Relaxed surfaces of TaAs (I41md)

Miller indices refer to the conventional cell with roughly a = 3.4 Å, c = 11.7 Å. A slab's termination, or an adsorbate's site, needn't be the most stable one. Unless it was free, the lattice is the bulk crystal's, which may come from another functional.

A (103) slab (12 As and 12 Ta atoms), relaxed in r2SCAN with the first 8 atoms held:
24
Lattice="3.4418 0 0 -1.7209 7.8073 0 0 0 29.1062" pbc="T T F"
Ta 0 5.453 12.614
Ta 1.721 0.981 13.259
As 1.721 3.59 13.265
As 1.721 6.924 13.911
Ta 0 3.177 15.196
As 1.721 1.314 15.847
Ta 0 6.512 15.841
As 1.721 4.648 16.492
As 0 4.086 6.82
As 0 0.307 7.958
Ta 1.721 2.462 8.016
Ta 1.721 5.37 8.262
Ta 0 7.728 9.972
Ta 1.721 3.246 10.628
As 1.721 5.854 10.717
As 0 1.401 11.298
Ta 0 0.885 17.773
Ta 0 4.253 18.448
As 0 6.834 18.451
As 1.721 2.39 18.988
Ta 1.721 6.376 20.386
Ta 0 1.866 20.806
As 0 4.488 21.097
As 1.721 0.172 21.696

A (112) slab (14 As and 14 Ta atoms), relaxed in r2SCAN with the first 12 atoms held:
28
Lattice="4.8675 0 0 0 6.3422 0 0 0 28.7556" pbc="T T F"
As 0 2.649 11.945
As 3.651 5.82 11.945
Ta 1.217 0.371 12.316
Ta 2.434 3.542 12.316
As 2.434 1.715 14.192
As 1.217 4.886 14.192
Ta 0 2.608 14.563
Ta 3.651 5.779 14.563
As 0 0.781 16.44
As 3.651 3.952 16.44
Ta 2.434 1.674 16.811
Ta 1.217 4.845 16.811
As 3.525 1.372 7.315
As 0.126 4.543 7.315
Ta 1.122 2.26 7.96
Ta 2.529 5.431 7.96
As 1.227 0.398 9.709
As 2.424 3.569 9.709
Ta 3.659 1.303 10.017
Ta 4.859 4.474 10.017
As 1.18 3.015 18.617
As 2.47 6.186 18.617
Ta 0.032 0.725 19.173
Ta 3.619 3.896 19.173
Ta 1.288 2.956 21.072
Ta 2.362 6.127 21.072
As 3.688 2.055 21.246
As 4.83 5.226 21.246

A (105) slab (14 As and 14 Ta atoms), relaxed in r2SCAN with the first 12 atoms held:
28
Lattice="3.4418 0 0 -1.7209 10.4086 0 0 0 27.1726" pbc="T T F"
Ta 1.721 4.719 11.323
As 0 2.752 11.492
Ta 0 9.212 11.807
As 1.721 7.245 11.976
Ta 1.721 1.874 13.26
As 1.721 10.315 13.429
Ta 0 6.367 13.744
As 1.721 4.4 13.913
Ta 0 9.437 15.196
As 1.721 7.47 15.365
Ta 0 3.521 15.681
As 1.721 1.554 15.849
As 0 8.405 7.411
As 0 2.398 7.64
Ta 1.721 10.261 7.685
Ta 1.721 4.17 8.472
Ta 1.721 7.684 9.354
As 0 5.731 9.52
Ta 1.721 1.722 9.728
As 1.721 10.156 10.134
As 1.721 4.664 17.235
Ta 0 6.628 17.211
Ta 0 0.781 17.64
As 0 9.177 17.867
Ta 0 3.663 18.843
Ta 1.721 7.929 19.327
As 1.721 1.821 19.377
As 0 6.083 19.853

A (110) slab (12 As and 12 Ta atoms), relaxed in r2SCAN:
24
Lattice="4.8675 0 0 -2.4337 5.8566 0 0 0 28.2855" pbc="T T F"
As 1.002 1.979 7.252
Ta 3.385 2.974 7.751
As 0.084 4.954 8.457
Ta 0.099 0.009 8.741
Ta 1.244 2.946 9.815
As 3.711 1.938 9.969
Ta 0.028 5.813 11.038
As 2.46 4.858 11.125
As 1.249 1.94 12.3
Ta -1.184 2.922 12.349
As 0.045 4.889 13.513
Ta -2.387 5.846 13.553
Ta 1.263 2.918 14.733
As 3.696 1.961 14.773
Ta 0.033 5.85 15.937
As 2.466 4.868 15.985
As 1.243 1.93 17.16
Ta -1.189 2.885 17.247
As 0.061 4.866 18.317
Ta 0.028 0.017 18.47
Ta 1.316 2.938 19.544
As 3.735 2.026 19.828
Ta 2.168 0.046 20.535
As 2.219 4.908 21.033

A (001) slab (6 As and 6 Ta atoms), relaxed in r2SCAN with the first 4 atoms held:
12
Lattice="3.4418 0 0 0 3.4418 0 0 0 30.5087" pbc="T T F"
As 1.721 1.721 13.307
Ta 0 0 14.274
As 1.721 0 16.235
Ta 0 1.721 17.202
As 0 0 7.345
Ta 1.721 1.721 8.392
As 0 1.721 10.354
Ta 1.721 0 11.346
As 0 0 19.16
Ta 1.721 1.721 20.136
As 0 1.721 22.133
Ta 1.721 0 22.875

A (107) slab (14 As and 14 Ta atoms), relaxed in r2SCAN with the first 12 atoms held:
28
Lattice="3.4418 0 0 -1.7209 13.3946 0 0 0 24.423" pbc="T T F"
As 0 10.623 10.46
Ta 1.721 12.593 10.577
As 1.721 3.152 10.836
Ta 0 5.122 10.953
As 0 7.527 11.965
Ta 1.721 9.498 12.082
As 1.721 0.056 12.341
Ta 0 2.027 12.458
As 0 4.432 13.47
Ta 1.721 6.403 13.587
As 0 10.355 13.846
Ta 1.721 12.326 13.963
As 1.721 3.152 7.166
As 1.721 9.359 7.643
Ta 0 4.838 8.088
Ta 0 11.179 8.093
As 1.721 0.23 8.754
Ta 0 2.234 9.093
As 1.721 6.332 9.27
Ta 0 8.285 9.414
As 0 1.343 15.015
Ta 1.721 3.354 15.101
As 0 7.351 15.433
Ta 1.721 9.255 15.351
Ta 1.721 0.012 16.353
Ta 1.721 5.735 16.471
As 1.721 11.524 16.564
As 0 3.93 17.145
